Relaxed structures from a DFT study of N2O adsorbed on a free monolayer of MoS2, with one top S in 16 missing

They can include metastable forms and reference structures, such as a clean host or a free molecule. Learned potentials proposed many of the starting structures, and made any amorphous part.

A slab (Mo16N2OS31), relaxed in r2SCAN+rVV10 with the first atom held:
50
Lattice="12.6927 0 0 -6.3464 10.9922 0 0 0 20" pbc="T T F"
S 1.587 0.916 5.052
S 6.341 9.163 4.971
S 4.757 0.916 5.076
S 7.927 0.916 5.076
S 11.096 0.916 5.052
S -0.005 3.671 5.063
S 3.171 3.664 5.07
S 6.342 3.662 5.072
S 9.512 3.664 5.071
S -1.591 6.417 5.069
S 1.581 6.418 5.068
S 4.758 6.412 5.056
S 7.925 6.412 5.056
S -3.178 9.17 5.062
S -0.005 9.168 5.08
S 3.168 9.171 5.062
Mo -0.005 1.829 6.609
Mo 3.164 1.828 6.622
Mo 6.342 1.833 6.632
Mo 9.519 1.828 6.623
Mo -1.593 4.583 6.623
Mo 1.583 4.583 6.623
Mo 4.759 4.588 6.62
Mo 7.924 4.588 6.621
Mo -3.187 7.334 6.616
Mo -0.005 7.333 6.628
Mo 3.178 7.333 6.616
Mo 6.341 7.371 6.587
Mo -4.809 10.064 6.584
Mo -1.6 10.08 6.631
Mo 1.591 10.08 6.631
Mo 4.8 10.064 6.584
N 6.342 9.151 7.704
S 1.562 0.889 8.163
S 4.748 0.919 8.187
S 7.936 0.919 8.187
S 11.122 0.889 8.163
S -0.005 3.659 8.172
S 3.169 3.666 8.178
S 6.341 3.672 8.182
S 9.514 3.666 8.178
S -1.6 6.418 8.176
S 1.59 6.418 8.176
S 4.777 6.442 8.166
S 7.905 6.443 8.166
S -3.225 9.164 8.167
S -0.005 9.164 8.185
S 3.216 9.164 8.167
N 6.339 9.41 9.148
O 6.337 8.456 9.834

A slab (Mo16N2OS31), relaxed in r2SCAN+rVV10 with the first atom held:
50
Lattice="12.6927 0 0 -6.3464 10.9922 0 0 0 20" pbc="T T F"
S 1.587 0.916 5.052
S 6.336 9.168 4.905
S 4.753 0.925 5.082
S 7.918 0.925 5.082
S 11.085 0.916 5.052
S -0.01 3.673 5.067
S 3.169 3.668 5.079
S 6.336 3.667 5.082
S 9.503 3.668 5.079
S -1.596 6.419 5.067
S 1.575 6.419 5.067
S 4.762 6.414 5.052
S 7.91 6.414 5.052
S -3.185 9.181 5.053
S -0.01 9.175 5.08
S 3.164 9.181 5.053
Mo -0.01 1.824 6.606
Mo 3.159 1.828 6.63
Mo 6.336 1.839 6.642
Mo 9.512 1.828 6.63
Mo -1.6 4.586 6.626
Mo 1.579 4.586 6.626
Mo 4.757 4.596 6.63
Mo 7.915 4.596 6.63
Mo -3.198 7.343 6.606
Mo -0.01 7.339 6.627
Mo 3.177 7.343 6.606
Mo 6.336 7.41 6.559
Mo -4.835 10.047 6.558
Mo 4.814 10.047 6.558
Mo -1.609 10.086 6.632
Mo 1.588 10.086 6.632
O 6.336 9.168 7.628
S 1.546 0.864 8.156
S 4.74 0.919 8.193
S 7.932 0.919 8.193
S 11.126 0.864 8.156
S -0.01 3.656 8.172
S 3.163 3.671 8.184
S 6.336 3.682 8.193
S 9.509 3.671 8.184
S -1.611 6.427 8.172
S 1.59 6.427 8.172
S 4.787 6.475 8.157
S 7.885 6.475 8.157
S -3.252 9.171 8.157
S -0.01 9.168 8.186
S 3.232 9.171 8.158
N 6.344 8.699 10.649
N 6.33 9.787 10.749
